Relaxed structures: P42/mnm RuO2(101) on P63/mmc Ta2GaC(0001)

2 cells of RuO2(101) on 6 of Ta2GaC(0001), with [10-1] along [1-100]; the film is strained by +4.0% and −1.5% in the plane and −1.2% along its normal. The learned potential PET-MAD placed the film on the substrate, for up to three pairs of terminations. DFT then relaxed up to 6 Å on each side of the interface, with the rest of the substrate held and the rest of the film rigid, and the same atoms of each slab alone.

The interface (12 C, 12 Ga, 40 O, 20 Ru and 24 Ta atoms), relaxed in r2SCAN+rVV10:
108
Lattice="0 5.3634 0 -9.2897 0 0 0 0 38.4" pbc="T T F"
Ga -9.288 1.788 7.034
Ga -6.191 1.788 7.034
Ga -3.094 1.788 7.034
Ga -7.739 4.469 7.034
Ga -4.643 4.469 7.034
Ga -1.546 4.469 7.034
Ta -7.74 0.899 9.159
Ta -4.644 0.899 9.159
Ta -1.547 0.899 9.159
Ta -9.288 3.58 9.159
Ta -6.192 3.58 9.159
Ta -3.095 3.58 9.159
C -9.288 0.003 10.395
C -6.191 0.003 10.395
C -3.095 0.003 10.395
C -7.739 2.685 10.395
C -4.643 2.685 10.395
C -1.546 2.685 10.395
Ta -6.193 1.792 11.652
Ta -3.097 1.792 11.652
Ta 0 1.792 11.652
Ta -7.741 4.474 11.652
Ta -4.645 4.474 11.652
Ta -1.548 4.474 11.652
Ga -7.742 0.894 13.806
Ga -4.645 0.894 13.806
Ga -1.548 0.894 13.806
Ga -6.193 3.576 13.806
Ga -3.097 3.576 13.806
Ga 0 3.576 13.806
Ta -9.285 1.804 15.923
Ta -1.553 4.485 15.923
Ta -6.173 1.787 16.017
Ta -3.126 1.774 15.966
Ta -7.712 4.456 15.966
Ta -4.665 4.468 16.017
C -9.258 0.025 17.125
C -1.58 2.707 17.125
C -3.103 0.011 17.249
C -7.735 2.693 17.249
C -4.638 2.625 17.261
C -6.2 5.307 17.261
Ta -1.48 0.949 18.366
Ta -0.069 3.631 18.366
Ta -7.714 0.868 18.455
Ta -3.124 3.55 18.455
Ta -4.629 0.826 18.647
Ta -6.209 3.507 18.647
O -2.902 1.679 19.668
O -7.936 4.361 19.668
O -7.165 1.993 20.009
O -3.674 4.675 20.009
Ru -6.449 0.131 20.635
Ru -9.005 2.571 20.615
Ru -4.389 2.812 20.635
Ru -1.833 5.252 20.614
O -0.4 0.951 21.401
O -5.059 1.162 21.444
O -1.15 3.632 21.4
O -5.78 3.844 21.444
O -8.057 2.621 22.518
O -3.395 2.621 22.524
O -7.444 5.303 22.524
O -2.782 5.302 22.518
Ru -8.898 0.954 23.208
Ru -4.232 0.98 23.213
Ru -1.941 3.636 23.208
Ru -6.606 3.662 23.213
O -5.721 2.016 23.945
O -1.078 2.004 23.945
O -5.117 4.697 23.945
O -0.471 4.686 23.945
O -8.062 0.821 25.004
O -3.41 0.815 25
O -7.428 3.496 25
O -2.777 3.502 25.003
Ru -6.58 1.847 25.724
Ru -1.935 1.847 25.724
Ru -8.903 4.53 25.724
Ru -4.258 4.53 25.724
O -5.75 0.208 26.453
O -1.105 0.208 26.453
O -5.086 2.888 26.452
O -0.441 2.888 26.452
O -7.425 1.67 27.499
O -2.78 1.67 27.499
O -8.058 4.352 27.498
O -3.413 4.352 27.498
Ru -6.605 0.033 28.242
Ru -1.96 0.033 28.242
Ru -8.877 2.715 28.241
Ru -4.232 2.715 28.241
O -5.107 1.075 28.945
O -0.462 1.075 28.945
O -5.728 3.759 28.943
O -1.084 3.759 28.943
O -8.003 2.569 30.021
O -3.358 2.569 30.021
O -7.478 5.253 30.025
O -2.833 5.253 30.025
Ru -9.018 0.897 30.706
Ru -4.373 0.897 30.706
Ru -6.462 3.579 30.704
Ru -1.817 3.579 30.704
O -5.63 2.077 31.4
O -0.985 2.077 31.4
O -5.206 4.755 31.403
O -0.561 4.755 31.403

The strained slab of P42/mnm RuO2(101) alone (40 O and 20 Ru atoms), relaxed in r2SCAN+rVV10:
60
Lattice="0 5.3634 0 -9.2897 0 0 0 0 25.6" pbc="T T F"
O -7.54 1.618 7.128
O -2.896 1.618 7.128
O -7.944 4.299 7.128
O -3.299 4.299 7.128
Ru -6.701 0.12 7.83
Ru -2.056 0.121 7.83
Ru -8.784 2.802 7.83
Ru -4.139 2.802 7.83
O -5.159 1.119 8.515
O -0.514 1.119 8.515
O -5.681 3.8 8.515
O -1.036 3.801 8.515
O -8.037 2.557 9.58
O -3.392 2.557 9.58
O -7.448 5.239 9.58
O -2.803 5.239 9.58
Ru -8.92 0.933 10.286
Ru -4.275 0.933 10.286
Ru -6.565 3.614 10.286
Ru -1.92 3.614 10.286
O -5.727 1.973 11.03
O -1.082 1.973 11.03
O -5.113 4.655 11.03
O -0.468 4.655 11.03
O -8.052 0.76 12.071
O -3.407 0.76 12.071
O -7.433 3.442 12.072
O -2.788 3.442 12.071
Ru -6.581 1.794 12.803
Ru -1.936 1.794 12.803
Ru -8.904 4.477 12.802
Ru -4.259 4.477 12.802
O -5.75 0.155 13.531
O -1.106 0.155 13.531
O -5.087 2.835 13.531
O -0.442 2.835 13.531
O -7.426 1.617 14.578
O -2.781 1.617 14.578
O -8.059 4.299 14.576
O -3.414 4.299 14.576
Ru -8.878 2.662 15.32
Ru -4.233 2.662 15.32
Ru -6.606 5.344 15.32
Ru -1.961 5.344 15.32
O -5.108 1.023 16.023
O -0.463 1.023 16.023
O -5.729 3.706 16.022
O -1.084 3.706 16.022
O -8.003 2.516 17.1
O -3.358 2.516 17.1
O -7.478 5.2 17.104
O -2.834 5.2 17.104
Ru -9.019 0.844 17.785
Ru -4.374 0.844 17.785
Ru -6.463 3.527 17.783
Ru -1.818 3.527 17.783
O -5.631 2.024 18.478
O -0.986 2.024 18.478
O -5.207 4.703 18.482
O -0.562 4.703 18.482
